Relaxed structures from a DFT study of interstitial H in amorphous In-Ga-Zn oxide (In:Ga:Zn = 3:1:2)

They can include metastable forms and reference structures, such as a clean host or a free molecule. Learned potentials proposed many of the starting structures, and made any amorphous part.

A periodic cell (Ga12In36O96Zn24), relaxed in r2SCAN:
168
Lattice="12.9333 0 0 0 12.9333 0 0 0 12.9333" pbc="T T T"
O 7.189 6.755 0.188
O 7.967 4.096 0.33
O 7.089 10.599 0.359
Ga 1.1 4.913 0.478
O 7.663 0.7 0.665
Zn 3.312 2.512 0.652
In 6.094 4.81 0.797
O 10.295 2.981 0.965
O 12.243 5.064 1.038
O 4.334 5.721 1.042
O 10.709 12.621 1.016
In 8.89 11.564 1.12
Zn 11.213 6.718 1.17
O 0.181 0.609 1.295
O 1.778 6.547 1.314
Zn 8.492 7.756 1.271
Ga 12.649 11.752 1.293
O 12.134 8.475 1.366
In 1.303 8.687 1.404
Zn 5.902 9.262 1.361
O 1.999 3.703 1.544
O 9.621 9.557 1.576
O 1.595 10.981 1.942
In 3.559 11.805 1.996
O 3.103 0.983 2.081
O 5.58 12.582 2.129
In 10.877 1.409 2.239
In 8.919 4.264 2.244
O 9.578 6.386 2.2
Ga 7.261 1.01 2.511
O 7.136 8.405 2.631
In 3.136 5.357 2.693
Ga 11.111 9.371 2.661
O 8.753 2.156 2.839
O 4.719 10.069 2.779
O 6.887 4.889 2.882
O 12.103 10.873 2.885
In 1.223 1.345 3.001
O 8.062 12.202 3.011
O 12.478 2.504 3.203
In 12.503 4.547 3.259
Zn 4.179 1.871 3.488
O 1.629 8.655 3.469
O 6.072 1.911 3.574
O 12.128 6.611 3.719
In 6.212 11.282 3.724
O 10.406 4.33 3.794
O 4.238 6.831 3.764
In 6.378 6.783 3.82
O 4.122 3.866 3.897
Zn 8.422 8.902 4.034
O 10.629 0.439 4.083
O 1.473 5.222 4.078
In 1.002 10.718 4.13
In 10.162 6.411 4.335
In 3.667 8.794 4.252
O 10.389 8.848 4.257
O 2.504 1.801 4.641
O 0.62 12.777 4.566
Zn 9.385 2.523 4.657
In 6.2 3.673 4.748
O 3.06 10.729 4.848
O 8.27 7.094 4.865
In 0.766 7.247 4.945
In 9.077 12.186 4.896
O 7.739 10.405 5.042
In 2.47 3.791 5.351
O 5.523 8.406 5.372
O 5.498 12.272 5.43
O 8.194 0.949 5.556
O 8.178 3.771 5.683
O 6.129 5.612 5.653
O 0.178 9.578 5.727
Zn 11.181 9.825 5.727
In 11.825 0.633 5.759
Zn 1.865 0.524 5.98
O 2.548 7.626 6.005
O 10.761 2.487 6.115
O 0.565 3.566 6.247
Ga 4.101 11.383 6.231
In 4.403 6.62 6.261
O 10.591 11.683 6.303
O 10.284 5.859 6.453
O 5.571 2.648 6.554
In 8.05 5.723 6.637
In 6.501 0.811 6.713
In 11.765 4.403 6.848
O 3.525 4.781 6.8
In 6.817 9.262 6.752
O 12.844 6.583 6.866
O 2.869 12.335 7.149
O 0.277 0.788 7.331
O 3.002 2.187 7.422
In 9.125 2.74 7.431
O 4.909 10.263 7.507
O 10.973 9.217 7.583
Zn 11.15 7.273 7.696
O 7.653 7.554 7.681
Zn 0.205 9.838 7.666
Zn 1.089 2.554 7.785
Ga 4.447 3.448 7.812
Zn 1.582 7.051 7.787
O 7.789 10.645 8.021
O 7.949 1.3 8.219
O 4.467 7.469 8.205
In 9.94 10.909 8.248
Ga 3.595 0.677 8.344
O 5.332 0.064 8.362
O 8.518 4.518 8.403
O 11.034 3.337 8.65
O 1.586 8.823 8.731
O 5.4 4.764 8.756
In 3.61 9.266 8.886
O 2.341 5.871 9.112
O 12.752 11.008 9.133
Zn 0.458 12.787 9.096
In 6.101 11.217 9.197
Ga 4.176 6.015 9.308
O 10.045 6.911 9.287
Ga 8.292 7.406 9.395
Zn 10.231 4.891 9.532
O 2.286 0.502 9.634
O 0.984 3.293 9.556
O 9.935 12.35 9.623
O 4.221 2.587 9.697
Zn 7.062 4.323 9.699
O 12.319 5.717 9.793
In 8.283 0.774 10.133
Zn 12.072 2.56 10.116
Ga 1.027 5.094 10.133
O 5.123 9.672 10.303
Zn 2.432 2.413 10.421
O 7.46 6.111 10.473
O 7.799 8.746 10.566
O 2.633 10.753 10.55
In 0.775 9.819 10.685
O 12.553 0.73 10.754
O 7.132 2.636 10.767
O 7.133 12.055 10.829
Zn 11.295 6.926 10.88
O 4.516 6.568 11
O 12.099 8.651 11.002
Ga 5.358 2.356 11.176
Zn 7.978 10.396 11.415
In 3.062 12.645 11.428
O 4.964 0.59 11.499
O 9.724 1.406 11.476
O 10.176 4.813 11.502
In 6.191 7.718 11.469
In 10.933 12.56 11.521
O 1.824 5.307 11.796
Zn 3.784 9.793 11.936
O 12.691 3.216 11.97
Zn 8.617 5.788 12.118
O 9.683 10.926 12.089
O 2.315 1.555 12.18
O 2.054 8.713 12.39
Zn 0.402 1.462 12.493
O 10.141 7.373 12.538
O 12.494 11.033 12.509
In 3.233 6.854 12.599
In 10.978 9.36 12.566
Zn 8.552 2.323 12.701
Ga 11.229 3.949 12.702
O 4.979 3.15 12.824
O 4.825 8.477 12.93
O 4.006 11.482 12.926
In 6.033 12.413 12.874

A periodic cell (Ga12HIn36O96Zn24, charge +1), relaxed in r2SCAN:
169
Lattice="12.9333 0 0 0 12.9333 0 0 0 12.9333" pbc="T T T"
O 4.845 8.524 0.127
O 4.068 11.562 0.061
O 7.306 6.754 0.229
O 8.059 4.08 0.337
Ga 1.104 4.671 0.334
O 7.101 10.625 0.303
O 7.64 0.809 0.547
Zn 3.42 2.511 0.646
In 6.178 4.748 0.767
O 4.381 5.593 0.916
O 10.564 12.776 0.874
O 10.36 2.995 1.015
O 12.295 5.159 1.034
Zn 11.254 6.777 1.135
In 8.894 11.53 1.055
O 0.157 0.591 1.315
O 1.833 6.478 1.267
Ga 0.049 11.676 1.266
Zn 8.507 7.777 1.374
O 12.161 8.536 1.35
In 1.329 8.556 1.405
Zn 5.94 9.409 1.474
O 9.67 9.542 1.526
O 2.077 3.666 1.557
O 1.741 11.057 1.952
O 3.172 1.004 2.126
In 3.732 11.872 2.099
O 9.64 6.356 2.183
O 5.794 12.649 2.154
In 10.956 1.383 2.264
In 8.994 4.248 2.342
Ga 7.19 1.101 2.371
In 3.204 5.39 2.64
O 7.21 8.489 2.694
Ga 11.13 9.455 2.672
O 8.687 2.19 2.837
O 12.168 10.932 2.791
O 6.945 4.902 2.873
In 1.244 1.427 2.963
O 4.902 10.264 2.957
O 8.265 12.259 2.954
In 12.657 4.699 3.117
O 12.511 2.61 3.184
O 1.736 8.709 3.409
H 9.092 12.528 3.49
Zn 4.157 1.945 3.564
O 6.066 1.936 3.613
O 12.217 6.775 3.643
O 4.331 6.923 3.601
In 6.436 6.818 3.785
O 4.12 3.931 3.923
O 10.624 4.473 3.906
O 10.419 0.368 4.004
O 1.535 5.329 4.041
In 6.421 11.604 3.99
In 1.023 10.776 4.088
In 3.761 8.867 4.237
Zn 8.364 9.013 4.221
In 10.267 6.614 4.293
O 10.36 8.947 4.262
O 0.56 12.832 4.529
O 2.445 1.893 4.644
Zn 9.008 1.809 4.723
In 6.198 3.732 4.715
O 8.329 7.096 4.85
In 0.829 7.402 4.908
O 2.98 10.717 4.898
O 7.635 10.404 5.316
O 7.777 0.347 5.371
In 2.377 3.869 5.352
O 5.532 8.373 5.408
O 5.169 12.443 5.424
O 6.195 5.629 5.627
O 0.123 9.637 5.585
In 11.68 0.342 5.68
O 8.182 3.547 5.667
Zn 11.123 9.844 5.834
In 11.317 3.991 5.891
O 2.655 7.699 5.944
Zn 1.715 0.679 5.987
O 10.483 2.1 6.096
O 0.38 3.78 6.192
In 4.466 6.653 6.234
Ga 3.894 11.452 6.295
O 10.361 5.811 6.379
In 6.219 0.942 6.619
O 5.45 2.8 6.572
In 8.115 5.739 6.578
O 10.643 11.618 6.59
In 8.613 11.925 6.706
O 3.458 4.902 6.753
O 0.098 7.134 6.885
In 6.609 9.234 6.94
O 2.716 12.5 7.181
O 0.119 0.89 7.28
O 2.769 2.371 7.428
In 9.034 2.748 7.538
Zn 0.357 9.337 7.516
O 11.125 9.039 7.625
O 4.743 10.367 7.568
Zn 1.8 6.956 7.731
Zn 11.294 7.032 7.732
O 7.608 7.538 7.696
Zn 0.755 2.746 7.755
Ga 4.275 3.561 7.829
O 8.118 0.909 7.964
O 7.518 10.787 8.07
O 4.501 7.517 8.194
O 5.2 0.257 8.341
O 8.443 4.568 8.336
Ga 3.45 0.874 8.361
O 10.823 3.174 8.681
O 5.321 4.774 8.803
O 1.671 8.713 8.882
O 0.053 10.943 8.939
Zn 0.54 12.775 8.906
In 3.653 9.269 9.021
In 10.921 10.551 8.976
O 2.394 5.758 9.087
O 10.001 6.82 9.239
Ga 4.199 6.092 9.342
In 5.902 11.465 9.274
Ga 8.25 7.326 9.399
Zn 10.406 4.863 9.505
O 0.742 3.297 9.611
O 2.199 0.53 9.674
O 4.065 2.582 9.657
Zn 7.027 4.352 9.66
O 12.352 5.912 9.736
O 10.097 12.247 9.678
In 8.373 0.748 10.032
Zn 11.784 2.257 10
Ga 0.991 5.11 10.091
Zn 2.249 2.443 10.426
O 7.077 2.534 10.445
O 5.157 9.823 10.384
O 7.432 6.069 10.535
O 7.828 8.69 10.581
O 11.76 9.098 10.608
O 2.647 10.767 10.644
Zn 11.281 7.135 10.738
In 0.821 9.784 10.685
O 12.561 0.727 10.834
O 7.222 12.109 10.797
Ga 5.338 2.28 11.025
O 4.484 6.849 10.956
O 4.983 0.481 11.289
O 9.8 1.543 11.311
Zn 8.006 10.406 11.274
O 10.253 4.745 11.493
In 3.041 12.66 11.455
In 6.248 7.76 11.611
O 1.862 5.303 11.728
In 10.92 12.637 11.672
Zn 3.817 9.83 12.041
Zn 8.696 5.746 12.11
O 9.686 10.918 12.05
O 2.361 1.573 12.201
O 12.93 3.322 12.297
O 10.33 7.394 12.432
O 1.991 8.692 12.354
Zn 0.442 1.46 12.515
O 12.574 11.005 12.52
In 3.227 6.817 12.584
In 11.006 9.409 12.582
Zn 8.712 2.327 12.719
O 5.089 3.034 12.728
Ga 11.3 3.981 12.75
In 6.079 12.448 12.788

A periodic cell (Ga12HIn36O96Zn24, charge +1), relaxed in HSE06:
169
Lattice="12.9333 0 0 0 12.9333 0 0 0 12.9333" pbc="T T T"
O 4.877 8.523 0.103
O 4.081 11.56 0.074
O 7.319 6.733 0.199
Ga 1.13 4.711 0.35
O 7.106 10.645 0.321
O 8.035 4.061 0.355
O 7.562 0.832 0.566
Zn 3.399 2.512 0.627
In 6.168 4.739 0.777
O 4.413 5.646 0.933
O 10.492 12.813 0.887
O 10.371 3.007 1.024
O 12.31 5.195 1.055
Zn 11.235 6.792 1.1
In 8.894 11.508 1.084
O 1.856 6.477 1.262
Ga 0.073 11.677 1.308
O 0.113 0.592 1.374
Zn 8.508 7.766 1.353
In 1.317 8.514 1.414
O 12.169 8.527 1.39
Zn 5.926 9.418 1.483
O 9.683 9.549 1.548
O 2.115 3.705 1.552
O 1.764 11.131 2.021
O 3.161 1.02 2.131
In 3.744 11.896 2.096
O 9.64 6.347 2.169
O 5.78 12.641 2.203
In 10.962 1.397 2.265
In 8.986 4.244 2.337
Ga 7.176 1.103 2.386
In 3.22 5.405 2.635
O 7.201 8.463 2.675
Ga 11.141 9.459 2.689
O 8.674 2.199 2.832
O 12.183 10.927 2.819
O 6.947 4.907 2.868
In 1.237 1.415 2.979
O 4.882 10.271 2.975
O 8.249 12.269 2.96
In 12.659 4.721 3.111
O 12.532 2.637 3.179
O 1.752 8.719 3.399
Zn 4.149 1.995 3.535
H 9.062 12.542 3.486
O 6.056 1.957 3.606
O 4.336 6.932 3.619
O 12.215 6.766 3.705
In 6.433 6.807 3.776
O 4.132 3.966 3.92
O 10.625 4.483 3.887
O 10.433 0.416 4.008
O 1.535 5.351 4.012
In 6.397 11.619 4.015
In 1.045 10.785 4.103
In 3.764 8.871 4.244
Zn 8.362 9.011 4.186
In 10.252 6.614 4.27
O 10.354 8.946 4.264
O 0.594 12.84 4.533
O 2.443 1.952 4.621
Zn 9.005 1.822 4.725
In 6.206 3.73 4.716
O 8.322 7.088 4.833
In 0.816 7.443 4.92
O 2.966 10.672 4.981
In 2.354 3.916 5.314
O 7.631 10.404 5.286
O 7.763 0.342 5.375
O 5.523 8.37 5.42
O 5.152 12.433 5.467
O 6.196 5.626 5.618
O 0.12 9.625 5.56
In 11.698 0.374 5.655
O 8.181 3.534 5.652
In 11.323 4.007 5.849
Zn 11.127 9.873 5.825
O 2.639 7.663 5.943
Zn 1.781 0.737 5.96
O 10.505 2.133 6.108
O 0.377 3.823 6.199
In 4.462 6.644 6.207
O 10.354 5.811 6.348
Ga 3.887 11.441 6.345
In 6.226 0.937 6.632
O 5.456 2.785 6.563
In 8.111 5.74 6.559
O 10.645 11.662 6.551
O 3.455 4.895 6.72
In 8.622 11.932 6.688
O 0.083 7.203 6.924
In 6.641 9.229 6.906
O 0.159 0.896 7.209
O 2.694 12.506 7.226
O 2.782 2.345 7.417
In 9.055 2.764 7.54
Zn 0.345 9.258 7.506
O 11.056 9.08 7.617
O 4.745 10.334 7.58
Zn 0.772 2.751 7.741
Zn 1.801 6.925 7.732
Zn 11.215 7.083 7.673
O 7.628 7.544 7.683
Ga 4.26 3.555 7.781
O 8.129 0.928 7.95
O 7.509 10.797 8.019
O 4.49 7.451 8.175
O 5.209 0.215 8.333
O 8.407 4.568 8.283
Ga 3.502 0.92 8.433
Zn 0.894 12.538 8.505
O 10.798 3.156 8.733
O 5.262 4.714 8.834
O 0.114 10.864 8.831
O 1.721 8.675 8.915
In 3.693 9.194 9.013
In 10.978 10.598 8.965
O 2.377 5.705 9.074
O 10.012 6.806 9.239
In 5.908 11.417 9.249
Ga 4.17 6.056 9.346
Ga 8.258 7.314 9.39
O 0.734 3.283 9.606
Zn 7.014 4.338 9.611
Zn 10.529 4.863 9.569
O 2.196 0.481 9.669
O 4.026 2.516 9.656
O 10.079 12.221 9.69
O 12.36 5.889 9.828
In 8.303 0.743 10.013
Zn 11.803 2.183 9.967
Ga 1 5.083 10.126
Zn 2.19 2.378 10.439
O 7.02 2.523 10.399
O 5.132 9.821 10.367
O 7.423 6.055 10.506
O 7.794 8.686 10.555
O 11.801 9.158 10.602
Zn 11.29 7.203 10.717
In 0.861 9.753 10.666
O 2.629 10.773 10.682
O 7.193 12.081 10.775
O 4.473 6.867 10.932
O 12.473 0.782 11.011
Ga 5.309 2.28 11.029
O 4.961 0.49 11.331
O 9.673 1.499 11.32
Zn 8.024 10.395 11.284
O 10.262 4.757 11.543
In 3.03 12.648 11.472
In 6.254 7.729 11.6
O 1.894 5.321 11.737
In 10.842 12.671 11.696
Zn 3.826 9.831 12.044
Zn 8.652 5.675 12.084
O 9.689 10.913 12.079
O 2.331 1.536 12.215
O 0.036 3.378 12.341
O 10.37 7.472 12.418
O 2.007 8.682 12.387
Zn 0.412 1.497 12.591
In 3.251 6.827 12.583
In 11.055 9.451 12.6
O 12.596 10.978 12.594
O 5.055 3.08 12.703
Zn 8.693 2.304 12.759
Ga 11.328 4.002 12.782
In 6.079 12.441 12.784

A periodic cell (Ga12HIn36O96Zn24, charge +1), relaxed in r2SCAN:
169
Lattice="12.9333 0 0 0 12.9333 0 0 0 12.9333" pbc="T T T"
O 4.795 8.46 0.012
O 7.123 6.742 0.214
O 8.002 4.124 0.264
O 7.051 10.57 0.276
Ga 1.087 4.871 0.475
Zn 3.332 2.492 0.638
O 7.659 0.686 0.653
In 6.097 4.803 0.756
O 10.255 2.984 0.916
O 4.285 5.618 0.981
O 12.237 5.065 1.067
In 8.769 11.546 1.081
O 0.236 0.487 1.214
Zn 11.168 6.702 1.217
Ga 0.153 11.594 1.163
O 1.785 6.488 1.322
Zn 8.503 7.748 1.263
O 10.565 12.639 1.296
O 12.119 8.443 1.365
In 1.29 8.558 1.412
Zn 5.913 9.232 1.355
O 1.998 3.656 1.52
O 9.649 9.642 1.573
O 1.746 10.868 1.881
In 3.644 11.81 2.005
H 10.973 12.146 2.042
O 3.106 0.957 2.096
O 5.625 12.578 2.106
In 8.872 4.285 2.231
O 9.549 6.367 2.265
In 10.766 1.556 2.357
Ga 7.201 0.986 2.515
O 7.179 8.421 2.627
Ga 11.139 9.418 2.636
In 3.146 5.322 2.689
O 12.206 10.9 2.714
O 8.699 2.17 2.843
O 4.754 10.06 2.769
In 1.201 1.313 2.946
O 6.858 4.892 2.854
O 8.027 12.174 2.992
O 12.486 2.498 3.128
In 12.488 4.53 3.325
Zn 4.122 1.912 3.512
O 6.015 1.96 3.517
O 1.585 8.649 3.479
O 4.254 6.851 3.679
In 6.225 11.252 3.747
O 10.381 4.259 3.763
O 12.102 6.586 3.751
In 6.396 6.795 3.8
O 4.086 3.884 3.949
O 10.685 0.267 3.996
Zn 8.47 8.892 4.046
O 1.465 5.218 4.081
In 1.012 10.708 4.137
In 3.666 8.783 4.219
O 10.432 8.916 4.237
In 10.158 6.317 4.391
O 0.624 12.756 4.512
O 2.41 1.852 4.629
Zn 9.301 2.527 4.695
In 6.177 3.681 4.743
O 3.072 10.728 4.79
O 8.294 7.092 4.886
In 0.773 7.227 4.93
In 9.053 12.181 4.855
O 7.745 10.378 5.062
O 8.076 0.923 5.401
In 2.417 3.812 5.406
O 5.512 8.405 5.356
O 5.482 12.27 5.415
O 6.125 5.633 5.628
In 11.791 0.559 5.741
O 8.158 3.796 5.695
Zn 11.198 9.867 5.716
O 0.185 9.688 5.78
Zn 1.841 0.511 5.925
O 2.564 7.634 5.973
O 10.683 2.279 6.07
Ga 4.09 11.371 6.198
In 4.41 6.631 6.257
O 10.541 11.687 6.282
O 0.508 3.737 6.383
O 5.54 2.656 6.541
O 10.312 5.862 6.531
In 8.03 5.724 6.649
In 6.503 0.837 6.694
O 3.522 4.808 6.811
In 6.774 9.253 6.759
O 12.846 6.817 6.876
O 2.849 12.331 7.096
O 0.281 0.734 7.301
O 2.979 2.213 7.418
In 9.234 2.768 7.436
In 12.046 4.827 7.391
O 4.879 10.285 7.51
Zn 10.968 7.414 7.612
O 10.94 9.302 7.593
Zn 1.033 2.497 7.747
O 7.674 7.566 7.692
Zn 0.173 9.881 7.722
Ga 4.442 3.471 7.811
Zn 1.627 7.142 7.784
O 7.712 10.649 8.024
O 8.003 1.306 8.152
O 4.483 7.522 8.192
In 9.803 10.944 8.16
O 5.323 0.109 8.34
Ga 3.579 0.672 8.267
O 8.458 4.49 8.402
O 10.994 3.371 8.724
O 5.434 4.816 8.694
O 1.583 8.865 8.76
In 3.609 9.302 8.919
O 2.386 5.919 9.088
Zn 0.504 12.747 9.068
In 6.053 11.268 9.203
Ga 4.22 6.054 9.282
O 10.04 6.884 9.288
O 12.734 10.994 9.252
O 12.438 5.684 9.449
Ga 8.286 7.41 9.414
O 0.988 3.271 9.539
O 9.916 12.38 9.523
O 2.314 0.489 9.596
Zn 9.99 4.843 9.581
O 4.229 2.686 9.703
Zn 7.01 4.323 9.71
In 8.293 0.809 10.09
Zn 12.075 2.565 10.133
Ga 1.103 5.072 10.069
O 5.131 9.703 10.324
Zn 2.45 2.39 10.385
O 7.501 6.092 10.495
O 7.816 8.74 10.591
O 2.619 10.733 10.582
O 12.591 0.735 10.715
Zn 11.388 6.796 10.745
In 0.767 9.747 10.739
O 7.148 2.63 10.751
O 7.167 12.078 10.796
O 4.542 6.564 10.99
O 12.137 8.475 11.125
Ga 5.364 2.349 11.155
In 10.992 12.488 11.312
O 4.974 0.569 11.402
Zn 8.014 10.426 11.353
In 3.068 12.636 11.399
O 9.747 1.331 11.488
O 10.378 5.027 11.502
In 6.194 7.734 11.496
O 1.734 5.359 11.775
O 12.696 3.21 11.986
Zn 3.775 9.794 11.97
Zn 8.646 5.851 12.149
O 9.725 10.974 12.079
O 2.332 1.547 12.152
O 2.043 8.68 12.398
O 12.521 10.989 12.444
Zn 0.414 1.45 12.479
In 3.234 6.825 12.578
In 10.928 9.314 12.571
Zn 8.557 2.292 12.698
Ga 11.254 3.973 12.732
O 9.957 7.429 12.69
O 5.025 3.083 12.832
In 6.028 12.425 12.817
O 4.023 11.506 12.915

A periodic cell (Ga12HIn36O96Zn24, charge +1), relaxed in HSE06:
169
Lattice="12.9333 0 0 0 12.9333 0 0 0 12.9333" pbc="T T T"
O 7.136 6.696 0.215
O 7.998 4.095 0.282
O 7.071 10.591 0.289
Ga 1.108 4.905 0.482
Zn 3.32 2.482 0.623
O 7.657 0.676 0.665
In 6.1 4.776 0.767
O 10.266 2.982 0.917
O 4.308 5.632 0.974
O 12.254 5.072 1.059
In 8.786 11.553 1.083
O 0.263 0.47 1.214
Zn 11.173 6.71 1.218
Ga 0.167 11.585 1.176
O 1.809 6.5 1.335
Zn 8.511 7.717 1.266
O 10.567 12.649 1.324
O 12.131 8.444 1.391
In 1.294 8.556 1.434
Zn 5.922 9.248 1.369
O 2.03 3.69 1.497
O 9.674 9.665 1.572
O 1.761 10.871 1.909
In 3.652 11.812 1.999
O 3.098 0.949 2.113
H 10.981 12.155 2.06
O 5.623 12.583 2.118
In 8.871 4.269 2.236
O 9.563 6.337 2.263
In 10.764 1.565 2.369
Ga 7.201 0.984 2.522
O 7.191 8.392 2.619
Ga 11.148 9.433 2.645
In 3.169 5.32 2.677
O 12.224 10.901 2.728
O 8.704 2.164 2.842
O 4.768 10.073 2.789
O 6.864 4.889 2.854
In 1.193 1.279 2.963
O 8.024 12.167 2.988
O 12.504 2.499 3.078
In 12.485 4.516 3.304
Zn 4.115 1.921 3.512
O 6.015 1.984 3.496
O 1.582 8.642 3.497
O 4.265 6.86 3.656
O 10.388 4.242 3.753
O 12.103 6.552 3.772
In 6.399 6.784 3.796
In 6.221 11.277 3.758
O 4.086 3.892 3.948
O 10.679 0.288 4.012
Zn 8.472 8.879 4.05
O 1.466 5.199 4.054
In 3.673 8.775 4.224
O 10.434 8.931 4.235
In 1.028 10.71 4.151
In 10.161 6.28 4.387
O 0.622 12.756 4.522
O 2.392 1.868 4.628
Zn 9.271 2.487 4.714
In 6.174 3.681 4.744
O 3.075 10.701 4.809
In 9.048 12.181 4.839
O 8.309 7.064 4.871
In 0.798 7.171 4.91
O 7.731 10.372 5.05
O 8.037 0.892 5.376
In 2.41 3.819 5.392
O 5.512 8.38 5.358
O 5.475 12.279 5.416
O 6.129 5.63 5.621
O 8.153 3.792 5.701
Zn 11.207 9.872 5.718
In 11.776 0.542 5.76
O 0.186 9.774 5.807
Zn 1.834 0.527 5.937
O 2.57 7.603 5.95
O 10.654 2.239 6.088
Ga 4.09 11.378 6.198
In 4.416 6.619 6.254
O 10.51 11.693 6.272
O 0.513 3.773 6.396
O 5.539 2.656 6.537
O 10.32 5.865 6.531
In 8.035 5.725 6.635
In 6.503 0.848 6.699
In 6.761 9.245 6.747
O 3.529 4.799 6.785
O 12.851 6.839 6.857
O 2.865 12.351 7.091
O 0.27 0.746 7.302
O 2.973 2.213 7.418
In 12.061 4.864 7.397
In 9.245 2.793 7.45
O 4.877 10.277 7.49
Zn 10.951 7.432 7.603
O 10.915 9.318 7.59
Zn 1.031 2.515 7.743
O 7.668 7.561 7.682
Zn 0.19 9.915 7.737
Ga 4.431 3.467 7.799
Zn 1.628 7.166 7.777
O 7.692 10.629 8.011
O 8.015 1.324 8.139
In 9.765 10.943 8.127
O 4.467 7.512 8.176
O 5.33 0.101 8.326
Ga 3.589 0.684 8.274
O 8.459 4.509 8.392
O 11 3.404 8.714
O 5.393 4.799 8.721
O 1.606 8.886 8.762
In 3.618 9.297 8.898
O 2.374 5.914 9.071
Zn 0.51 12.753 9.076
In 6.05 11.267 9.187
Ga 4.199 6.061 9.281
O 10.027 6.911 9.292
O 12.741 10.999 9.276
O 12.44 5.702 9.443
Ga 8.265 7.414 9.41
O 0.99 3.283 9.544
O 9.881 12.352 9.502
O 2.328 0.473 9.598
Zn 9.996 4.871 9.576
O 4.229 2.636 9.687
Zn 7.003 4.319 9.689
In 8.267 0.801 10.072
Zn 12.075 2.577 10.131
Ga 1.1 5.084 10.07
O 5.081 9.762 10.292
Zn 2.444 2.372 10.374
O 7.505 6.084 10.492
O 7.753 8.738 10.578
O 2.578 10.751 10.644
O 12.56 0.728 10.709
O 7.131 2.62 10.723
Zn 11.388 6.825 10.734
In 0.76 9.767 10.762
O 7.159 12.069 10.776
O 4.52 6.606 10.976
Ga 5.36 2.338 11.148
O 12.159 8.482 11.163
In 10.964 12.48 11.268
O 4.98 0.566 11.431
Zn 8.01 10.419 11.363
In 3.082 12.633 11.407
O 9.714 1.298 11.468
O 10.386 5.031 11.51
In 6.208 7.682 11.524
O 1.719 5.393 11.773
O 12.676 3.193 11.978
Zn 3.785 9.8 11.971
O 2.325 1.528 12.144
O 9.734 10.97 12.074
Zn 8.652 5.822 12.151
O 2.068 8.675 12.445
Zn 0.404 1.435 12.472
O 12.521 10.973 12.471
In 3.248 6.842 12.59
In 10.942 9.325 12.594
Zn 8.574 2.269 12.711
Ga 11.264 3.978 12.739
O 9.959 7.45 12.701
O 5.013 3.096 12.811
In 6.037 12.422 12.829
O 4.838 8.47 12.932
O 4.044 11.511 12.927
